Relaxed structures: P-3m1 Mg3Nb6O11(11-20) on P-4m2 Si3Ge(112) [diamond structure (110)]

1 cell of Mg3Nb6O11(11-20) on 2 of Si3Ge(112), with [0001] along [11-1]; the film is strained by +4.7% and +4.2% in the plane and −3.3% along its normal. The learned potential PET-MAD placed the film on the substrate, for up to three pairs of terminations. DFT then relaxed up to 6 Å on each side of the interface, with the rest of the substrate held and the rest of the film rigid, and the same atoms of each slab alone.

The strained slab of P-3m1 Mg3Nb6O11(11-20) alone (24 Mg, 48 Nb and 88 O atoms), relaxed in r2SCAN+rVV10:
160
Lattice="0 7.7543 0 -10.9406 0 0 0 0 38.4" pbc="T T F"
O -5.811 4.378 7.632
O -9.541 6.385 7.566
O -1.872 1.202 7.69
Nb -7.239 5.428 7.889
Nb -0.3 7.604 7.886
O -10.392 1.463 8.845
O -8.467 4.169 8.932
O -6.639 6.955 8.933
Mg -1.18 2.821 8.994
Mg -4.566 3.521 8.963
O -2.653 4.156 9.027
Nb -2.748 0.383 9.202
O -4.461 1.505 9.172
Nb -10.096 5.641 9.286
Mg -8.814 2.335 9.642
Nb -1.849 5.612 10.11
O -0.146 4.146 10.217
O -3.787 6.74 10.337
Nb -0.168 0.199 10.433
Nb -5.627 0.241 10.468
O -7.253 1.54 10.521
O -1.801 1.557 10.492
Nb -7.318 5.6 10.506
O -5.637 4.295 10.563
O -9.187 6.882 10.561
O -9.868 1.654 11.662
O -4.789 1.583 11.925
Mg -2.909 2.442 11.947
Mg -6.418 2.945 11.922
O -8.188 4.318 11.914
O -2.862 4.488 11.879
Nb -4.809 5.665 11.881
O -1.047 6.761 11.909
Nb -8.084 0.262 11.963
Mg -10.112 3.597 11.97
Nb -5.61 0.256 13.287
O -7.271 1.575 13.3
O -5.662 4.349 13.299
Nb -7.325 5.669 13.289
O -1.808 1.571 13.44
O -0.19 4.352 13.443
O -9.208 6.832 13.363
O -3.728 6.838 13.371
Nb -0.14 0.254 13.452
Nb -1.858 5.667 13.457
Nb -2.651 0.271 14.829
O -4.571 1.515 14.829
O -10.252 1.604 14.825
Mg -8.328 2.377 14.827
Mg -0.999 2.963 14.827
Mg -4.612 3.546 14.829
O -2.687 4.316 14.829
O -8.366 4.404 14.828
Nb -10.284 5.651 14.829
O -6.469 6.837 14.828
Nb -0.139 0.256 16.202
O -1.801 1.575 16.215
O -0.192 4.349 16.214
Nb -1.855 5.669 16.204
O -9.198 6.838 16.286
O -3.738 6.832 16.278
Nb -5.611 0.254 16.367
O -7.278 1.571 16.355
O -5.661 4.352 16.358
Nb -7.328 5.667 16.372
Nb -8.121 0.271 17.744
O -10.041 1.515 17.744
O -4.781 1.604 17.74
Mg -2.858 2.377 17.742
Mg -6.469 2.963 17.742
Mg -10.082 3.546 17.744
O -8.157 4.316 17.744
O -2.896 4.404 17.743
Nb -4.814 5.651 17.744
O -0.999 6.837 17.743
Nb -5.61 0.256 19.117
O -7.271 1.575 19.13
O -5.662 4.349 19.129
Nb -7.325 5.669 19.119
O -9.208 6.832 19.193
O -3.728 6.838 19.201
Nb -0.14 0.254 19.282
O -1.808 1.571 19.27
O -0.19 4.352 19.273
Nb -1.858 5.667 19.287
Nb -2.651 0.271 20.659
O -4.571 1.515 20.659
O -10.252 1.604 20.655
Mg -8.328 2.377 20.657
Mg -0.999 2.963 20.657
Mg -4.612 3.546 20.659
O -2.687 4.316 20.659
O -8.366 4.404 20.658
Nb -10.284 5.651 20.659
O -6.469 6.837 20.658
Nb -0.139 0.256 22.032
O -1.801 1.575 22.044
O -0.192 4.349 22.044
Nb -1.855 5.669 22.034
O -9.198 6.838 22.116
O -3.738 6.832 22.108
Nb -5.611 0.254 22.197
O -7.278 1.571 22.184
O -5.661 4.352 22.188
Nb -7.328 5.667 22.202
Nb -8.121 0.271 23.574
O -10.041 1.515 23.574
O -4.781 1.604 23.57
Mg -2.858 2.377 23.572
Mg -6.469 2.963 23.572
Mg -10.082 3.546 23.574
O -8.157 4.316 23.574
O -2.896 4.404 23.573
Nb -4.814 5.651 23.573
O -0.999 6.837 23.573
Nb -5.61 0.256 24.947
Nb -7.325 5.669 24.948
O -7.271 1.575 24.959
O -5.662 4.349 24.959
O -9.208 6.832 25.023
O -3.728 6.838 25.031
Nb -0.14 0.254 25.112
O -1.808 1.571 25.099
O -0.19 4.352 25.103
Nb -1.858 5.667 25.117
Nb -2.61 0.253 26.442
Mg -8.395 2.446 26.438
Mg -4.667 3.611 26.44
O -10.256 1.587 26.49
Mg -0.95 2.941 26.486
O -2.732 4.3 26.495
O -8.345 4.475 26.536
Nb -10.292 5.671 26.507
O -6.537 6.75 26.515
O -4.415 1.672 26.765
O -3.764 6.859 27.792
Nb -5.666 0.211 27.939
Nb -0.177 0.24 27.947
O -1.79 1.541 27.879
O -7.32 1.565 27.917
O -0.22 4.333 27.885
Nb -1.871 5.58 27.872
O -9.261 6.724 28.09
O -5.653 4.165 28.193
Nb -7.397 5.593 28.309
Mg -3.375 2.297 28.722
Nb -4.552 5.619 29.099
Nb -8.271 0.427 29.206
O -9.991 1.557 29.284
Mg -6.65 2.833 29.399
O -8.16 4.179 29.431
O -1.14 6.876 29.439
O -4.968 1.501 29.539
O -3.021 4.092 29.45
Mg -10.154 3.573 29.558
Nb -2.011 5.511 30.513
Nb -5.736 7.596 30.487
O -7.328 1.156 30.718
O -0.55 4.454 30.845
O -3.964 6.427 30.884

The interface (24 Ge, 8 H, 24 Mg, 48 Nb, 88 O and 72 Si atoms), relaxed in r2SCAN+rVV10:
264
Lattice="0 7.7543 0 -10.9406 0 0 0 0 60.48" pbc="T T F"
H -7.36 1.839 6.584
H -1.89 1.839 6.584
H -10.412 3.796 6.57
H -4.942 3.796 6.57
H -7.316 5.804 6.554
H -1.846 5.804 6.554
H -10.456 7.722 6.597
H -4.986 7.722 6.597
Si -8.218 1.865 7.811
Si -2.747 1.865 7.811
Si -9.533 3.798 7.778
Si -4.063 3.798 7.778
Ge -8.224 5.775 7.794
Ge -2.754 5.775 7.794
Si -9.588 7.719 7.813
Si -4.117 7.719 7.813
Si -6.826 1.853 9.698
Si -1.355 1.853 9.698
Ge -10.935 3.818 9.706
Ge -5.465 3.818 9.706
Si -6.844 5.774 9.733
Si -1.374 5.774 9.733
Si -5.474 7.686 9.725
Si -0.004 7.686 9.725
Ge -8.206 1.874 11.649
Ge -2.736 1.874 11.649
Si -9.567 7.663 11.63
Si -4.096 7.663 11.63
Si -9.575 3.836 11.673
Si -4.104 3.836 11.673
Si -8.204 5.747 11.654
Si -2.733 5.747 11.654
Si -6.838 1.885 13.605
Si -1.368 1.885 13.605
Si -5.47 3.805 13.586
Si 0 3.805 13.586
Si -6.838 5.724 13.567
Si -1.368 5.724 13.567
Ge -5.47 7.682 13.586
Ge 0 7.682 13.586
Si -8.205 1.875 15.525
Si -2.735 1.875 15.525
Si -9.573 3.794 15.505
Si -4.103 3.794 15.505
Ge -8.205 5.752 15.525
Ge -2.735 5.752 15.525
Si -9.573 7.71 15.544
Si -4.103 7.71 15.544
Si -6.838 1.865 17.444
Si -1.368 1.865 17.444
Ge -5.47 3.823 17.463
Ge 0 3.823 17.463
Si -6.838 5.781 17.483
Si -1.368 5.781 17.483
Si -5.47 7.7 17.463
Si 0 7.7 17.463
Ge -8.205 1.893 19.402
Ge -2.735 1.893 19.402
Si -9.573 3.851 19.421
Si -4.103 3.851 19.421
Si -8.205 5.77 19.402
Si -2.735 5.77 19.402
Si -9.573 7.69 19.383
Si -4.103 7.69 19.383
Si -5.47 3.841 21.34
Si 0 3.841 21.34
Si -6.838 5.76 21.321
Si -1.368 5.76 21.321
Ge -5.47 7.718 21.34
Ge 0 7.718 21.34
Si -6.838 1.922 21.36
Si -1.368 1.922 21.36
Si -8.205 1.911 23.279
Si -2.735 1.911 23.279
Si -9.573 3.831 23.26
Si -4.103 3.831 23.26
Ge -8.205 5.789 23.279
Ge -2.735 5.789 23.279
Si -9.573 7.746 23.298
Si -4.103 7.746 23.298
Si -0.101 7.737 25.131
Si -6.813 1.901 25.164
Si -1.402 1.935 25.23
Ge -10.91 3.85 25.245
Si -6.817 5.792 25.222
Si -1.37 5.768 25.25
Si -5.449 7.714 25.242
Ge -5.419 3.849 25.287
Ge -8.287 1.876 27.026
Si -9.667 7.718 26.993
Si -8.278 5.872 27.07
Si -4.006 7.65 27.124
Ge -2.717 1.895 27.239
Si -9.578 3.884 27.282
Si -4.08 3.887 27.336
Si -2.613 5.769 27.251
Si -6.614 1.691 28.649
Si -5.893 3.962 28.942
Si -6.845 6.159 28.881
Ge -0.129 7.609 28.888
Si -0.217 3.622 29.076
Ge -5.075 7.751 29.221
Si -1.578 1.737 29.39
Si -1.516 5.647 29.399
O -7.821 6.271 30.325
Nb -9.67 5.237 30.358
Nb -8.034 2.692 30.47
O -9.514 1.34 30.561
O -6.088 3.843 30.618
Nb -10.483 2.581 31.845
Mg -1.411 7.076 31.821
Mg -8.739 0.016 31.88
Mg -5.311 0.517 31.865
O -7.134 1.355 31.888
Nb -7.14 5.016 31.933
O -10.417 6.406 31.855
O -3.381 3.772 32.244
O -5.469 6.338 32.259
O -1.084 1.182 32.443
Nb -9.701 4.991 33.13
Nb -7.958 2.675 33.216
O -0.646 3.858 33.214
O -8.063 6.347 33.222
O -4.162 1.324 33.33
O -9.547 1.38 33.268
Nb -2.39 2.514 33.286
O -6.121 3.823 33.337
Nb -4.284 5.087 33.288
O -2.561 6.298 33.319
Mg -10.764 0.541 34.64
O -8.872 3.844 34.735
O -10.77 6.224 34.713
Mg -6.948 7.111 34.728
Mg -3.378 7.692 34.749
O -6.883 1.406 34.757
Nb -5.03 2.626 34.768
Nb -1.695 5.009 34.763
O -5.031 6.375 34.84
O -1.734 1.258 34.879
O -4.18 1.335 36.116
Nb -2.517 2.655 36.106
Nb -4.233 4.996 36.105
O -2.571 6.315 36.117
O -6.114 3.823 36.189
O -0.634 3.817 36.18
O -9.652 1.338 36.26
Nb -7.985 2.653 36.275
Nb -9.702 4.993 36.27
O -8.035 6.311 36.257
Mg -5.231 0.532 37.647
O -7.155 1.301 37.646
O -1.476 1.39 37.646
Nb -10.499 2.636 37.646
O -3.373 3.822 37.646
Nb -7.191 5.011 37.646
O -10.531 6.344 37.643
O -5.272 6.255 37.647
Mg -1.514 7.117 37.644
Mg -8.843 7.703 37.645
O -9.65 1.335 39.031
Nb -7.987 2.655 39.021
Nb -9.703 4.996 39.019
O -8.041 6.315 39.032
O -6.104 3.817 39.095
O -0.644 3.823 39.104
O -4.182 1.338 39.175
Nb -2.514 2.653 39.19
Nb -4.232 4.993 39.185
O -2.564 6.311 39.172
Mg -10.701 0.532 40.562
O -1.685 1.301 40.561
O -6.946 1.39 40.561
Nb -5.028 2.636 40.561
O -8.843 3.822 40.56
Nb -1.721 5.011 40.561
O -10.742 6.255 40.562
O -5.061 6.344 40.558
Mg -6.984 7.117 40.559
Mg -3.373 7.703 40.56
O -4.18 1.335 41.946
Nb -2.517 2.655 41.936
Nb -4.233 4.996 41.934
O -2.571 6.315 41.947
O -6.114 3.823 42.019
O -0.634 3.817 42.01
O -9.652 1.338 42.09
Nb -7.985 2.653 42.104
Nb -9.702 4.993 42.1
O -8.035 6.311 42.087
Mg -5.231 0.532 43.477
O -7.155 1.301 43.476
O -1.476 1.39 43.476
Nb -10.499 2.636 43.476
O -3.373 3.822 43.475
Nb -7.191 5.011 43.476
O -10.531 6.344 43.473
O -5.272 6.255 43.477
Mg -1.514 7.117 43.474
Mg -8.843 7.703 43.475
Nb -9.703 4.996 44.849
O -9.65 1.335 44.861
Nb -7.987 2.655 44.851
O -6.104 3.817 44.925
O -0.644 3.823 44.934
O -8.041 6.315 44.862
O -4.182 1.338 45.005
Nb -2.514 2.653 45.019
Nb -4.232 4.993 45.015
O -2.564 6.311 45.002
Mg -10.701 0.532 46.392
O -1.685 1.301 46.391
O -6.946 1.39 46.391
Nb -5.028 2.636 46.391
O -8.843 3.822 46.39
Nb -1.721 5.011 46.391
O -10.742 6.255 46.392
O -5.061 6.344 46.388
Mg -6.984 7.117 46.389
Mg -3.373 7.703 46.39
O -4.18 1.335 47.776
Nb -2.517 2.655 47.766
O -6.114 3.823 47.849
O -0.634 3.817 47.84
Nb -4.233 4.996 47.764
O -2.571 6.315 47.777
O -9.652 1.338 47.92
Nb -7.985 2.653 47.934
Nb -9.702 4.993 47.929
O -8.035 6.311 47.917
Mg -5.257 0.553 49.227
O -7.169 1.275 49.296
Nb -10.481 2.669 49.294
O -3.359 3.848 49.306
Nb -7.203 4.98 49.3
O -10.529 6.363 49.273
Mg -1.528 7.063 49.287
Mg -8.857 7.703 49.262
O -1.432 1.353 49.365
O -5.315 6.284 49.356
O -9.633 1.328 50.707
O -8.075 6.343 50.692
O -4.164 1.351 50.754
Nb -7.989 2.687 50.779
Nb -2.504 2.677 50.838
O -6.132 3.822 50.777
O -0.629 3.826 50.801
Nb -9.702 4.991 50.774
O -2.62 6.322 50.828
Nb -4.249 4.981 50.864
Mg -0.012 0.415 51.805
Mg -6.809 7.295 51.803
O -10.931 6.271 52.021
O -6.778 1.429 52.077
O -8.849 3.843 52.088
O -1.716 1.276 52.23
Nb -5.007 2.523 52.162
O -5.2 6.3 52.248
Mg -3.358 7.691 52.188
Nb -1.664 5 52.281
O -4.156 1.293 53.492
Nb -2.587 2.583 53.526
Nb -4.183 5.109 53.482
O -2.673 6.285 53.539
O -1.204 3.908 53.867

The strained slab of P-3m1 Mg3Nb6O11(11-20) alone (24 Mg, 48 Nb and 88 O atoms), relaxed in r2SCAN+rVV10:
160
Lattice="0 7.7543 0 -10.9406 0 0 0 0 38.4" pbc="T T F"
O -6.361 3.828 7.424
Nb -7.88 2.662 7.726
Nb -9.435 5.131 7.691
O -7.915 6.258 7.659
O -9.473 1.261 7.767
Nb -6.936 4.962 8.947
O -6.995 1.266 8.982
O -10.4 6.303 9.005
Mg -8.606 7.687 9.027
O -1.129 1.394 9.133
Nb -10.336 2.452 9.076
O -3.125 3.839 9.138
O -5.268 6.216 9.223
Mg -5.29 0.371 9.403
Mg -1.134 7.247 9.411
Nb -7.749 2.661 10.371
O -5.914 3.769 10.444
Nb -9.504 4.963 10.355
O -7.911 6.327 10.405
O -9.432 1.334 10.47
O -3.972 1.291 10.51
Nb -2.337 2.652 10.476
O -0.43 3.79 10.458
Nb -4.04 4.948 10.458
O -2.387 6.297 10.525
O -1.486 1.23 11.937
O -6.716 1.354 11.856
Nb -4.807 2.629 11.921
O -8.675 3.785 11.903
Nb -1.529 4.953 11.925
O -10.553 6.219 11.869
Mg -6.783 7.036 11.93
Mg -10.525 0.514 11.996
O -4.852 6.343 11.964
Mg -3.183 7.666 11.951
O -3.976 1.3 13.3
Nb -2.313 2.62 13.29
Nb -4.028 4.961 13.288
O -2.367 6.28 13.301
O -9.448 1.303 13.444
O -5.91 3.788 13.373
O -0.43 3.782 13.364
O -7.83 6.276 13.441
Nb -7.78 2.618 13.458
Nb -9.498 4.958 13.454
Mg -5.027 0.497 14.831
O -6.951 1.266 14.83
O -1.272 1.355 14.83
Nb -10.294 2.601 14.83
O -3.169 3.787 14.829
Nb -6.987 4.976 14.83
O -5.068 6.22 14.831
O -10.327 6.309 14.827
Mg -1.31 7.082 14.828
Mg -8.639 7.668 14.829
O -9.446 1.3 16.215
Nb -7.783 2.62 16.205
Nb -9.499 4.961 16.203
O -7.837 6.28 16.216
O -5.9 3.782 16.279
O -0.44 3.788 16.288
O -3.978 1.303 16.359
Nb -2.31 2.618 16.373
Nb -4.027 4.958 16.368
O -2.36 6.276 16.356
Mg -10.497 0.497 17.745
O -1.481 1.266 17.745
O -6.742 1.355 17.745
Nb -4.824 2.601 17.745
O -8.639 3.787 17.744
Nb -1.517 4.976 17.745
O -10.538 6.22 17.746
O -4.857 6.309 17.741
Mg -6.78 7.082 17.743
Mg -3.169 7.668 17.744
O -3.976 1.3 19.13
Nb -2.313 2.62 19.12
Nb -4.028 4.961 19.118
O -2.367 6.28 19.131
O -5.91 3.788 19.203
O -0.43 3.782 19.194
O -9.448 1.303 19.274
Nb -7.78 2.618 19.288
Nb -9.498 4.958 19.283
O -7.83 6.276 19.271
Mg -5.027 0.497 20.661
O -6.951 1.266 20.66
O -1.272 1.355 20.66
Nb -10.294 2.601 20.66
O -3.169 3.787 20.659
Nb -6.987 4.976 20.66
O -5.068 6.22 20.661
O -10.327 6.309 20.657
Mg -1.31 7.082 20.658
Mg -8.639 7.668 20.659
O -9.446 1.3 22.045
Nb -7.783 2.62 22.035
Nb -9.499 4.961 22.033
O -7.837 6.28 22.046
O -5.9 3.782 22.109
O -0.44 3.788 22.118
O -3.978 1.303 22.189
Nb -2.31 2.618 22.203
Nb -4.027 4.958 22.198
O -2.36 6.276 22.186
Mg -10.497 0.497 23.575
O -1.481 1.266 23.575
O -6.742 1.355 23.575
Nb -4.824 2.601 23.575
O -8.639 3.787 23.574
Nb -1.517 4.976 23.575
O -10.538 6.22 23.576
O -4.857 6.309 23.571
Mg -6.78 7.082 23.573
Mg -3.169 7.668 23.573
Nb -2.313 2.62 24.95
Nb -4.028 4.961 24.948
O -3.976 1.3 24.96
O -5.91 3.788 25.033
O -0.43 3.782 25.024
O -2.367 6.28 24.961
O -9.448 1.303 25.104
Nb -7.78 2.618 25.118
Nb -9.498 4.958 25.113
O -7.83 6.276 25.101
Mg -5.053 0.518 26.411
Mg -8.653 7.668 26.446
O -6.965 1.24 26.48
O -1.228 1.318 26.549
Nb -10.277 2.634 26.478
O -3.155 3.813 26.489
Nb -6.999 4.945 26.484
O -5.111 6.249 26.54
O -10.325 6.328 26.457
Mg -1.324 7.028 26.471
O -9.429 1.293 27.891
O -3.96 1.316 27.938
O -7.871 6.308 27.876
Nb -2.3 2.642 28.022
Nb -7.785 2.652 27.963
O -5.928 3.787 27.96
O -0.425 3.791 27.985
Nb -4.045 4.946 28.048
Nb -9.498 4.956 27.958
O -2.416 6.287 28.012
Mg -10.748 0.38 28.989
Mg -6.605 7.26 28.987
O -10.727 6.236 29.204
O -6.574 1.394 29.261
Nb -4.803 2.488 29.346
O -8.645 3.808 29.271
O -1.512 1.241 29.414
O -4.996 6.265 29.432
Mg -3.154 7.656 29.371
Nb -1.46 4.965 29.464
O -3.952 1.258 30.675
Nb -2.383 2.548 30.71
Nb -3.979 5.074 30.666
O -2.469 6.251 30.723
O -1 3.873 31.05
